Relaxed structures: amorphous SiO2/HfO2 with an oxide layer of 75% Ge and 25% Ga

Each slab has the added oxide between SiO2 below and HfO2 above. Learned potentials melted, quenched and relaxed it. DFT then relaxed only its middle, for up to 12 steps.

A slab (Ga2Ge6Hf24O111Si24), relaxed in r2SCAN:
167
Lattice="10.5 0 0 0 10.5 0 0 0 29" pbc="T T F"
O 6.88 1.986 5.304
O 9.453 3.037 5.294
O 0.9 5.006 5.398
O 8.8 5.603 5.519
O 7.811 8.13 5.539
O 8.746 0.333 5.677
O 3.539 5.602 5.696
O 6.226 5.941 5.798
Si 8.409 1.913 5.88
Si 9.922 4.499 5.914
O 1.839 7.519 5.908
O 4.389 0.881 5.957
O 4.967 3.49 6.003
Si 7.684 6.596 6.141
Si 5.539 1.998 6.227
Si 2.026 5.938 6.161
O 10.185 8.838 6.227
O 2.057 10.131 6.209
Si 4.941 5.082 6.314
Si 8.664 9.329 6.288
Si 1.22 8.806 6.651
Si 3.386 0.126 6.998
O 8.416 2.32 7.451
O 10.035 4.465 7.543
O 3.985 9.291 7.684
O 5.978 1.661 7.773
O 1.813 5.718 7.762
O 7.998 6.759 7.755
O 8.048 9.364 7.808
O 4.933 5.23 7.917
O 3.024 1.074 8.242
O 1.68 3.224 8.34
O 1.264 8.725 8.272
Si 0.859 4.606 8.457
O 5.887 7.891 8.466
Si 7.259 2.281 8.567
Si 7.469 8.053 8.607
Si 4.512 8.521 8.985
Si 2.829 2.394 9.123
O 4.252 3.095 9.105
O 6.753 3.709 9.207
Si 5.232 4.33 9.211
O 3.542 7.32 9.463
O 10.131 10.194 9.624
O 7.809 1.248 9.688
Si 0.767 9.047 9.764
O 0.415 5.019 9.937
O 7.818 8.179 10.18
O 4.771 9.477 10.275
Si 9.14 0.705 10.458
O 4.785 5.198 10.511
O 0.297 7.644 10.457
O 2.526 2.25 10.687
Si 3.763 6.424 10.802
O 1.962 9.593 10.751
O 9.979 1.975 10.929
Si 0.707 6.177 11.027
O 2.293 6.06 11.373
Si 7.861 8.847 11.673
O 8.642 10.25 11.677
Si 4.908 8.921 11.793
O 4.526 7.358 11.875
Si 2.433 2.441 12.3
O 10.208 5.788 12.254
O 6.396 9.153 12.29
Si 2.211 9.955 12.302
Ga 10.108 2.954 12.403
O 1.855 0.954 12.7
O 1.265 3.478 12.709
O 8.556 7.799 12.655
O 3.815 9.698 12.758
O 3.795 2.81 13.051
Si 9.085 6.415 13.259
O 1.368 8.955 13.254
O 8.734 2.839 13.467
O 7.86 5.397 13.53
Ge 7.861 3.914 14.518
Ga 4.398 3.386 14.659
O 9.837 6.777 14.656
O 6.29 3.089 14.752
O 5.686 0.191 14.879
O 5.029 7.693 14.887
Ge 1.352 9.342 14.972
O 2.478 0.192 15.216
O 3.863 5.026 15.245
Hf 4.272 9.469 15.17
O 10.201 9.493 15.412
O 8.185 1.377 15.807
Ge 4.947 6.248 15.837
Ge 9.313 8.003 15.758
O 2.377 8.2 15.818
O 8.668 4.191 16.044
O 4.109 2.188 16.097
O 7.716 8.503 16.114
Hf 6.271 1.449 16.229
O 6.441 5.472 16.206
O 0.6 1.607 16.535
Ge 9.448 1.389 16.944
Hf 2.539 1.307 17.062
O 4.069 9.869 17.189
O 4.382 6.926 17.431
O 9.771 7.561 17.408
O 6.345 3.094 17.674
Hf 7.625 4.735 17.664
O 6.527 10.418 17.747
O 1.76 3.392 17.941
O 1.677 6.438 17.894
Hf 2.703 8.3 17.914
O 1.666 10.074 17.939
O 9.278 10.404 17.956
Hf 7.842 8.771 18.13
O 9.071 2.569 18.23
O 7.184 6.771 18.277
Ge 2.394 4.946 18.442
O 3.893 1.523 18.782
O 9.356 5.029 18.912
O 3.99 4.867 19.08
Hf 5.421 6.751 19.236
Hf 10.351 6.772 19.198
Hf 5.095 10.277 19.168
Hf 5.222 3.052 19.313
Hf 0.073 3.261 19.265
Hf 0.184 10.022 19.328
O 4.018 8.443 19.421
O 9.247 8.467 19.648
O 6.402 4.84 19.717
O 1.305 8.305 19.697
O 6.449 8.624 19.724
O 0.845 1.436 19.759
O 1.222 4.996 19.839
O 6.253 1.421 19.882
O 5.233 3.194 21.425
O 10.482 3.189 21.417
O 5.233 6.694 21.424
O 10.481 6.692 21.417
O 5.234 10.196 21.424
O 10.483 10.194 21.421
O 2.513 3.195 21.612
O 7.762 3.196 21.618
O 2.513 6.693 21.617
O 7.762 6.697 21.624
O 2.514 10.193 21.616
O 7.764 10.198 21.619
Hf 1.399 1.443 21.898
Hf 6.648 1.447 21.908
Hf 1.4 4.942 21.899
Hf 6.65 4.946 21.909
Hf 1.4 8.444 21.9
Hf 6.651 8.448 21.907
Hf 3.984 3.193 23.008
Hf 9.238 3.194 23.006
Hf 3.987 6.693 23.009
Hf 9.24 6.694 23.008
Hf 3.986 10.193 23.008
Hf 9.238 10.196 23.007
O 0.036 1.444 23.377
O 2.841 1.446 23.424
O 5.284 1.444 23.384
O 8.093 1.447 23.432
O 0.036 4.942 23.374
O 2.841 4.943 23.429
O 5.285 4.945 23.383
O 8.095 4.945 23.435
O 0.036 8.439 23.376
O 2.842 8.444 23.43
O 5.284 8.443 23.38
O 8.094 8.45 23.434

A slab (Ga2Ge6Hf24O111Si24), relaxed in r2SCAN:
167
Lattice="10.5 0 0 0 10.5 0 0 0 29" pbc="T T F"
O 8.882 0.385 5.064
O 0.942 1.291 5.157
O 3.593 0.827 5.291
O 0.524 9.231 5.286
O 6.196 0.616 5.376
O 0.556 6.672 5.518
Si 10.387 0.167 5.644
O 2.601 3.229 5.799
Si 7.65 1.052 5.91
Si 2.325 1.642 5.9
O 7.774 2.646 5.857
O 9.667 4.363 6.015
O 2.803 8.039 6.023
Si 1.197 8.036 6.139
O 5.389 7.23 6.206
Si 4.857 0.524 6.274
O 7.023 5.058 6.28
Si 8.195 3.984 6.636
O 4.294 5.002 6.611
Si 0.125 5.529 6.585
Si 5.708 5.776 6.868
Si 4.173 8.086 6.883
Si 2.924 4.26 7.014
O 4.696 9.592 6.976
O 1.544 5.079 7.245
O 10.269 0.291 7.254
O 7.701 0.554 7.462
O 2.305 1.253 7.503
O 4.858 1.587 7.532
O 9.619 6.216 7.678
O 0.794 8.129 7.736
O 8.339 3.732 8.233
O 8.791 8.791 8.158
Si 8.999 10.402 8.164
Si 3.509 1.893 8.41
O 3.242 3.494 8.419
O 3.883 7.493 8.377
Si 9.894 7.629 8.415
O 5.988 5.991 8.455
Si 5.087 7.006 9.354
Si 8.966 4.058 9.674
O 10.425 4.788 9.726
O 9.37 0.045 9.781
O 3.448 1.222 9.867
O 5.842 8.329 9.876
O 10.055 7.391 9.989
O 9.26 2.623 10.335
O 7.987 4.945 10.629
O 4.479 6.262 10.618
Si 0.248 6.079 10.652
O 1.83 6.314 10.656
O 5.37 0.129 11.205
Si 6.112 9.18 11.214
Si 3.85 0.697 11.34
O 7.694 9.263 11.346
Si 9.066 10.078 11.327
Si 3.168 6.045 11.5
Si 9.557 2.327 11.889
O 3.243 4.503 11.918
O 2.907 9.939 11.875
O 10.126 5.9 12.142
O 8.867 0.91 12.218
O 10.145 9.186 12.226
O 0.624 2.291 12.262
Ge 8.53 5.157 12.322
O 3.667 1.929 12.368
O 5.541 8.404 12.522
O 8.792 3.461 12.77
O 3.126 7.085 12.752
Si 3.699 3.426 13.01
O 7.252 6.16 12.988
Ge 2.957 8.76 13.162
O 5.129 3.753 13.642
Ga 1.226 2.392 13.939
Ge 10.236 8.851 13.952
Si 5.653 8.801 14.095
O 2.602 3.57 14.224
O 1.541 8.645 14.262
O 6.677 9.992 14.324
O 4.084 9.235 14.444
O 8.799 5.067 14.601
O 9.556 7.468 14.684
O 7.344 2.55 14.806
Ge 7.26 6.132 14.757
O 1.9 0.977 14.935
O 5.951 7.474 14.996
O 9.901 10.142 15.049
O 4.957 1.478 15.088
O 10.236 2.48 15.088
Ge 5.576 3.242 15.295
Ge 8.779 3.43 15.3
O 0.886 5.282 15.482
O 6.113 4.984 15.603
Hf 6.807 0.733 15.882
O 3.327 6.875 16.044
Ga 2.154 8.241 16.124
Hf 3.359 1.157 16.324
Hf 9.885 6.224 16.328
Hf 0.161 0.845 16.38
Hf 2.608 4.975 16.353
O 7.782 6.639 16.438
O 3.899 3.239 16.502
O 8.649 1.368 16.912
O 8.983 4.18 16.892
O 7.284 9.593 16.925
O 6.217 2.658 16.975
O 2.112 9.924 16.973
Hf 5.761 6.629 17.105
O 1.645 2.175 17.158
O 0.793 7.509 17.156
O 5.063 0.158 17.329
O 4.407 5.351 17.605
O 1.472 4.885 18.055
Si 6.146 9.63 18.059
O 10.455 0.333 18.447
Hf 5.249 3.684 18.376
O 5.583 8.157 18.363
O 9.674 6.072 18.611
O 6.643 5.286 18.657
Hf 8.559 4.477 18.852
Hf 8.684 1.217 18.956
Hf 1.587 2.948 18.993
O 2.772 8.025 19.146
Hf 1.626 9.739 19.104
O 2.712 1.095 19.247
O 9.957 2.911 19.198
O 3.335 3.941 19.218
Hf 1.05 6.753 19.187
O 7.225 2.78 19.336
O 6.965 10.313 19.317
O 0.3 8.427 19.759
O 4.867 2.739 20.421
O 4.716 6.26 20.561
O 4.699 9.778 20.551
O 8.184 4.66 20.935
O 8.266 1.037 20.984
O 2.17 6.151 20.986
Hf 3.779 8.019 21.039
O 8.023 7.96 21.039
Hf 3.745 1.012 21.084
O 2.228 2.811 21.102
Hf 3.761 4.538 21.126
O 2.288 9.828 21.096
Hf 6.666 2.778 21.366
Hf 6.666 6.281 21.365
Hf 6.666 9.779 21.369
O 5.776 1.028 21.991
O 10.251 2.769 22.022
O 5.778 4.529 21.983
O 10.25 6.274 22.025
O 5.775 8.028 21.992
O 10.25 9.773 22.033
Hf 9.188 1.026 22.738
Hf 9.19 4.527 22.725
Hf 9.188 8.027 22.734
O 2.828 1.025 22.911
O 2.83 4.529 22.91
O 2.832 8.027 22.922
Hf 1.502 2.774 22.958
Hf 1.503 6.275 22.96
Hf 1.503 9.772 22.964
O 7.974 2.776 23.085
O 7.972 6.271 23.081
O 7.971 9.773 23.091
O 0.463 1.027 23.807
O 0.463 4.522 23.798
O 0.462 8.021 23.805

A slab (Ga2Ge6Hf24O111Si24), relaxed in r2SCAN:
167
Lattice="10.5 0 0 0 10.5 0 0 0 29" pbc="T T F"
O 8.595 2.858 5.253
O 0.786 3.398 5.429
O 10.207 0.818 5.517
O 5.875 2.416 5.574
O 2.65 5.409 5.592
O 3.262 2.797 5.728
O 3.583 8.041 5.801
O 1.741 9.798 5.793
Si 10.053 2.413 5.855
O 4.184 0.282 6.013
Si 2.167 3.931 6.133
Si 7.246 3.088 6.154
O 9.866 8.601 6.212
Si 4.482 1.883 6.258
Si 0.245 10.005 6.327
O 7.181 4.684 6.437
O 5.073 6.066 6.365
Si 3.532 6.531 6.405
O 7.477 7.368 6.403
Si 3.209 9.513 6.389
Si 6.567 6.095 6.94
Si 8.673 8.107 7.236
O 10.048 2.59 7.465
O 7.49 2.323 7.563
O 4.572 2.184 7.848
O 2.063 4.099 7.767
O 2.935 6.519 7.926
O 0.291 10.341 7.918
O 3.147 9.309 7.991
O 8.343 9.506 8.03
Si 8.811 2.454 8.485
O 8.938 7.068 8.505
O 6.499 6.269 8.561
Si 2.335 5.307 8.838
Si 9.527 10.202 8.927
O 8.896 1.126 9.347
Si 4.726 1.589 9.389
O 4.753 10.486 9.444
O 8.688 3.695 9.487
Si 7.699 6.864 9.532
Si 3.525 9.443 9.546
O 1.196 5.939 9.781
O 3.071 4.308 9.895
O 4.103 8.057 10.167
O 6.036 1.961 10.273
O 10.224 9.812 10.337
O 3.497 2.003 10.353
O 2.291 9.946 10.444
O 7.349 8.124 10.522
O 8.266 5.878 10.65
O 1.087 1.81 10.687
Si 2.268 2.994 10.68
Si 8.192 4.312 10.879
Si 0.962 0.163 11.069
O 6.682 4.074 11.392
Si 1.555 5.684 11.366
Si 4.098 7.527 11.703
Si 6.151 2.592 11.757
O 1.602 4.076 11.764
O 2.92 6.42 11.832
O 0.275 6.378 12.041
O 9.135 3.886 12.113
O 5.534 6.876 12.152
Ge 7.094 7.69 12.227
O 4.786 2.708 12.592
O 3.841 8.871 12.595
O 0.745 10.464 12.646
O 7.305 1.882 12.701
O 6.785 9.186 13.11
O 8.339 6.794 13.157
Ge 8.591 2.846 13.416
Si 9.895 6.311 13.367
O 10.051 2.062 13.922
O 2.476 2.516 13.854
Si 4.071 2.4 14.011
O 10.325 4.939 14.171
Ge 3.342 8.902 14.25
O 4.48 0.907 14.45
O 0.07 7.398 14.401
O 2.986 7.265 14.586
Hf 0.399 0.17 14.665
Ge 7.291 9.597 14.729
O 9.026 9.68 14.697
Hf 0.998 3.353 14.843
O 2.262 10.061 14.839
O 7.951 3.553 14.894
O 4.602 3.369 15.182
Ga 1.572 6.505 15.289
O 4.761 9.05 15.392
O 2.462 4.824 15.467
O 5.106 5.853 15.624
O 6.708 0.392 15.763
O 7.222 8.181 15.829
Ge 4.957 0.266 15.999
Si 4.084 4.675 15.994
O 0.778 1.743 16.061
Hf 9.383 7.913 16.081
Ge 8.753 4.384 16.209
O 8.529 6.058 16.243
Ga 5.524 7.458 16.292
O 0.274 9.435 16.394
O 0.019 4.097 16.642
O 0.678 6.795 16.811
O 4.235 0.623 17.494
O 3.978 4.353 17.562
O 8.43 3.567 17.733
O 4.762 7.712 17.864
O 9.319 0.685 18.023
Hf 0.035 2.35 18.056
O 9.376 8.013 18.076
Hf 0.497 5.616 18.418
Hf 0.332 9.67 18.392
O 1.376 0.996 18.741
O 1.34 3.805 18.828
O 2.159 9.083 18.931
O 2.153 6.218 19.145
Hf 3.325 0.541 19.324
O 7.186 5.854 19.343
Hf 3.294 4.303 19.415
Hf 3.63 7.697 19.412
O 7.144 9.333 19.375
Hf 8.037 0.572 19.596
O 6.879 2.233 19.649
Hf 7.832 3.943 19.639
Hf 8.101 7.591 19.585
O 3.946 2.41 19.871
O 9.538 2.558 19.912
O 9.735 5.935 19.905
O 4.445 5.858 20.047
O 4.418 9.508 20.038
O 9.686 9.517 20.063
O 3.202 0.675 21.626
O 8.452 0.681 21.62
O 3.198 4.179 21.624
O 8.447 4.181 21.621
O 3.201 7.679 21.627
O 8.45 7.672 21.623
O 0.478 0.674 21.822
O 5.729 0.675 21.813
O 0.476 4.175 21.826
O 5.725 4.175 21.814
O 0.477 7.669 21.825
O 5.727 7.676 21.815
Hf 4.612 2.424 22.105
Hf 9.863 2.424 22.108
Hf 4.611 5.925 22.104
Hf 9.861 5.922 22.113
Hf 4.611 9.425 22.108
Hf 9.865 9.422 22.107
Hf 1.949 0.672 23.211
Hf 7.199 0.675 23.203
Hf 1.95 4.173 23.212
Hf 7.196 4.174 23.205
Hf 1.949 7.671 23.214
Hf 7.196 7.674 23.206
O 0.8 2.423 23.638
O 3.242 2.424 23.577
O 6.048 2.425 23.631
O 8.49 2.427 23.576
O 0.802 5.922 23.644
O 3.245 5.925 23.58
O 6.049 5.925 23.629
O 8.491 5.924 23.585
O 0.8 9.421 23.637
O 3.242 9.427 23.583
O 6.05 9.425 23.631
O 8.491 9.428 23.574

A slab (Ga2Ge6Hf24O111Si24), relaxed in r2SCAN:
167
Lattice="10.5 0 0 0 10.5 0 0 0 29" pbc="T T F"
O 8.186 3.61 5.339
O 2.804 2.815 5.358
O 5.684 2.677 5.505
O 4.209 0.537 5.569
O 9.304 6.249 5.596
O 7.726 0.898 5.723
O 0.268 4.088 5.679
O 0.856 7.983 5.781
Si 4.201 2.12 5.931
Si 7.235 2.443 6.014
Si 9.264 4.665 6.013
O 8.827 8.846 6.022
O 6.186 9.282 6.002
O 3.549 8.567 6.089
Si 1.425 3.113 6.25
Si 9.853 7.605 6.332
Si 4.667 9.713 6.39
Si 7.643 9.903 6.415
O 0.707 1.694 6.644
Si 2.077 8.446 6.764
O 1.689 9.894 7.369
O 4.124 2.274 7.537
O 7.365 2.613 7.636
O 1.978 3.761 7.635
O 8.797 4.752 7.567
Si 0.971 0.713 7.926
O 2.145 7.383 7.997
O 10.065 7.369 7.958
O 4.688 10.034 7.978
O 7.71 10.076 8.025
Si 2.926 2.761 8.504
Si 7.881 3.848 8.554
O 10.11 0.345 8.689
O 1.993 1.491 8.934
Si 0.854 7.152 8.961
O 6.81 4.866 9.246
Si 8.662 10.385 9.28
O 0.97 5.635 9.549
Si 4.629 10.114 9.602
O 8.825 3.358 9.789
O 3.507 3.544 9.78
O 4.41 1.159 9.972
O 9.016 9.069 10.146
O 0.89 8.215 10.164
O 3.405 9.287 10.3
O 7.906 0.792 10.429
O 5.953 9.697 10.485
Si 4.371 2.561 10.729
O 5.861 3.094 10.761
Si 6.411 4.586 10.799
O 1.183 3.112 10.913
Si 1.081 4.794 10.945
Si 10.38 9.09 11.053
O 0.376 0.125 11.305
Si 9.013 3.792 11.364
O 5.368 5.641 11.408
Si 6.904 0.065 11.518
O 10.092 4.973 11.586
O 2.291 5.446 11.781
Ge 0.492 1.792 11.88
O 7.635 4.471 11.856
O 7.261 7.331 11.931
Si 3.377 8.995 11.91
O 3.824 2.407 12.232
O 9.401 2.451 12.207
O 4.555 7.94 12.185
Si 5.75 6.915 12.325
O 9.875 8.295 12.387
O 6.025 1.041 12.483
O 1.988 8.5 12.574
O 7.686 9.691 12.665
O 3.752 10.321 12.74
Si 8.315 8.19 12.829
Si 4.505 1.189 13.082
O 1.466 1.557 13.309
Ga 2.55 5.139 13.509
O 5.805 6.649 13.933
O 1.072 4.337 14.095
O 4.054 4.402 14.248
O 8.38 7.433 14.259
Ga 1.631 8.344 14.338
O 9.874 0.216 14.717
O 4.349 1.477 14.652
O 2.633 6.77 14.731
Ge 1.034 0.743 14.776
Ge 5.199 5.439 14.958
O 2.001 9.884 15.324
O 9.175 2.784 15.359
O 0.286 7.996 15.617
O 6.567 4.666 15.722
Hf 0.484 3.949 15.845
O 6.862 1.431 15.862
O 9.269 5.42 15.907
Ge 9.1 7.418 15.857
O 1.287 2 16.015
Ge 8.145 3.991 15.984
Hf 8.51 0.423 16.14
O 8.004 8.939 16.327
Hf 5.004 1.573 16.472
O 4.615 6.08 16.545
Ge 2.841 6.342 16.472
O 1.951 4.923 16.836
O 5.062 10.212 17.396
O 10.195 0.022 17.512
O 5.046 3.38 17.491
O 2.479 7.66 17.515
O 9.649 7.357 17.627
O 10.382 3.202 17.746
O 7.784 3.662 17.687
Hf 0.816 8.704 17.703
O 3.326 1.539 17.809
O 6.945 6.939 17.905
Hf 1.237 1.637 18.107
Hf 6.185 5.045 18.103
Hf 6.547 8.944 18.093
O 7.656 0.285 18.16
O 1.946 10.148 18.717
Hf 3.873 3.197 19.23
Hf 3.909 10.408 19.163
O 1.961 2.974 19.322
Hf 9.202 3.646 19.278
Hf 8.691 6.833 19.369
Hf 9.137 10.299 19.372
O 4.919 4.949 19.607
O 7.647 5.112 19.578
O 7.842 8.693 19.617
O 10.403 8.655 19.625
O 5.137 8.88 19.599
O 10.072 1.632 19.73
O 10.175 5.29 19.717
O 4.93 1.578 19.8
O 3.814 3.409 21.408
O 9.065 3.417 21.411
O 3.82 6.915 21.407
O 9.068 6.913 21.412
O 3.818 10.42 21.411
O 9.069 10.414 21.412
O 1.093 3.414 21.607
O 6.343 3.412 21.605
O 1.095 6.913 21.601
O 6.346 6.915 21.608
O 1.095 10.413 21.609
O 6.347 10.414 21.602
Hf 5.228 1.662 21.895
Hf 10.481 1.663 21.895
Hf 5.232 5.163 21.891
Hf 10.479 5.164 21.895
Hf 5.233 8.665 21.893
Hf 10.481 8.662 21.896
Hf 2.566 3.412 22.994
Hf 7.814 3.412 22.995
Hf 2.567 6.912 22.99
Hf 7.818 6.913 22.998
Hf 2.567 10.413 22.997
Hf 7.816 10.413 22.995
O 1.418 1.664 23.423
O 3.86 1.665 23.371
O 6.667 1.663 23.421
O 9.108 1.666 23.366
O 1.42 5.166 23.42
O 3.861 5.162 23.361
O 6.669 5.163 23.42
O 9.11 5.165 23.37
O 1.42 8.661 23.421
O 3.861 8.665 23.363
O 6.67 8.667 23.423
O 9.111 8.663 23.368

A slab (Ga2Ge6Hf24O111Si24), relaxed in r2SCAN:
167
Lattice="10.5 0 0 0 10.5 0 0 0 29" pbc="T T F"
O 7.322 1.73 5.245
O 6.641 9.567 5.325
O 9.236 10.458 5.354
O 7.495 7.1 5.511
O 0.609 8.67 5.47
O 7.77 4.581 5.563
O 1.306 0.767 5.714
Si 7.697 0.242 5.797
O 10.034 6.24 5.776
O 4.83 7.526 5.913
O 2.22 6.694 5.971
Si 0.179 10.134 6.008
Si 6.352 8.117 6.057
O 3.028 2.708 6.184
Si 7.357 3.101 6.152
Si 8.454 5.959 6.153
O 4.219 4.967 6.273
Si 0.727 7.261 6.271
Si 3.73 6.478 6.537
O 5.844 3.1 6.769
Si 1.938 1.7 6.886
Si 4.263 3.494 6.94
O 8.655 2.882 7.08
O 7.672 0.173 7.431
O 6.643 8.289 7.64
O 0.143 10.117 7.639
O 0.671 2.4 7.687
O 8.443 6.073 7.786
O 0.541 7.594 7.871
O 2.887 0.908 7.972
O 3.634 6.554 8.135
Si 9.725 2.888 8.268
Si 7.491 9.409 8.44
O 3.903 3.24 8.532
Si 0.024 8.908 8.719
O 10.012 4.357 8.902
O 8.901 8.802 8.908
Si 8.848 5.406 9.151
O 8.883 2.148 9.481
Ge 4.055 6.237 9.789
O 6.738 9.883 9.785
O 6.157 2.499 9.921
Si 4.72 3.258 9.899
O 7.692 4.523 9.861
O 9.291 6.583 10.135
Si 7.692 2.948 10.244
O 4.966 4.826 10.232
O 0.493 9.165 10.278
O 5.295 7.29 10.51
O 2.466 6.048 10.615
O 3.793 2.752 11.167
Si 7.189 9.971 11.315
O 8.792 10.317 11.462
Si 9.2 6.614 11.729
Si 10.132 9.412 11.652
O 8.001 2.732 11.834
Si 6.235 7.145 11.86
O 6.356 0.657 12.034
Si 1.706 5.865 12.031
O 7.622 6.249 12.081
O 6.783 8.639 12.122
O 0.079 5.817 12.15
O 9.524 8.066 12.305
Si 7.053 1.888 12.825
Ge 4.172 2.738 12.84
O 2.006 4.435 12.792
O 0.65 9.916 12.845
O 5.147 6.714 13.018
O 2.414 6.98 13.012
O 5.837 2.906 13.228
O 3.935 9.088 13.154
O 3.313 1.357 13.42
Si 3.846 7.523 13.542
O 7.719 1.29 14.148
Ge 3.799 10.415 14.248
O 3.761 3.858 14.363
Si 2.107 4.244 14.391
Ge 0.625 9.781 14.582
O 1.303 3.04 15.007
O 5.183 0.113 15.235
O 3.877 7.447 15.186
O 2.319 10.222 15.236
O 0.007 0.732 15.277
O 1.828 5.532 15.352
O 0.098 8.474 15.593
Hf 7.064 0.372 15.796
O 6.371 2.955 15.937
O 7.877 9.128 15.887
Ga 4.635 3.504 16.041
O 8.943 4.774 16.22
Hf 1.455 1.575 16.295
Ge 8.034 3.314 16.349
Ge 2.989 6.439 16.271
O 8.585 1.654 16.57
O 3.503 2.129 16.674
O 4.038 5.092 16.89
Hf 9.258 8.511 17.119
O 2.601 7.345 17.71
O 6.205 0.399 17.827
O 0.612 2.896 17.824
O 7.991 6.96 17.818
O 0.787 0.279 17.913
O 0.022 6.909 17.941
O 8.3 3.396 18.214
Hf 9.225 5.382 18.183
Hf 4.45 1.334 18.317
O 5.236 3.557 18.265
O 3.5 10.086 18.3
O 8.778 10.123 18.27
Hf 9.531 1.482 18.456
O 5.049 6.677 18.463
Si 4.465 5.066 18.654
Ga 4.062 8.327 18.714
O 2.912 4.891 19.223
O 2.803 1.744 19.524
Hf 1.324 7.018 19.494
Hf 1.551 3.332 19.585
Hf 6.85 6.986 19.6
Hf 1.765 10.277 19.602
Hf 7.107 10.257 19.633
Hf 6.834 3.334 19.677
O 7.914 5.225 19.764
O 8.054 1.585 19.879
O 0.258 5.089 19.864
O 5.492 8.767 19.893
O 2.747 8.415 19.999
O 7.964 8.514 20.031
O 0.323 8.701 19.982
O 0.275 1.649 20.113
O 5.513 1.625 20.061
O 5.399 5.015 20.104
O 1.362 3.368 21.709
O 6.61 3.373 21.702
O 1.364 6.874 21.707
O 6.612 6.87 21.7
O 1.363 10.37 21.712
O 6.612 10.37 21.701
O 4.081 3.371 21.893
O 9.336 3.373 21.901
O 4.086 6.872 21.901
O 9.334 6.874 21.896
O 4.085 10.374 21.894
O 9.338 10.371 21.902
Hf 5.201 1.623 22.181
Hf 10.453 1.622 22.193
Hf 5.199 5.121 22.183
Hf 10.449 5.125 22.187
Hf 5.201 8.623 22.181
Hf 10.453 8.622 22.192
Hf 2.615 3.37 23.291
Hf 7.862 3.371 23.288
Hf 2.615 6.871 23.292
Hf 7.862 6.871 23.286
Hf 2.619 10.371 23.293
Hf 7.865 10.37 23.288
O 1.321 1.623 23.669
O 3.764 1.622 23.71
O 6.569 1.624 23.655
O 9.01 1.621 23.714
O 1.317 5.126 23.66
O 3.759 5.117 23.712
O 6.565 5.122 23.658
O 9.007 5.124 23.711
O 1.323 8.62 23.667
O 3.765 8.625 23.711
O 6.569 8.622 23.656
O 9.011 8.619 23.715
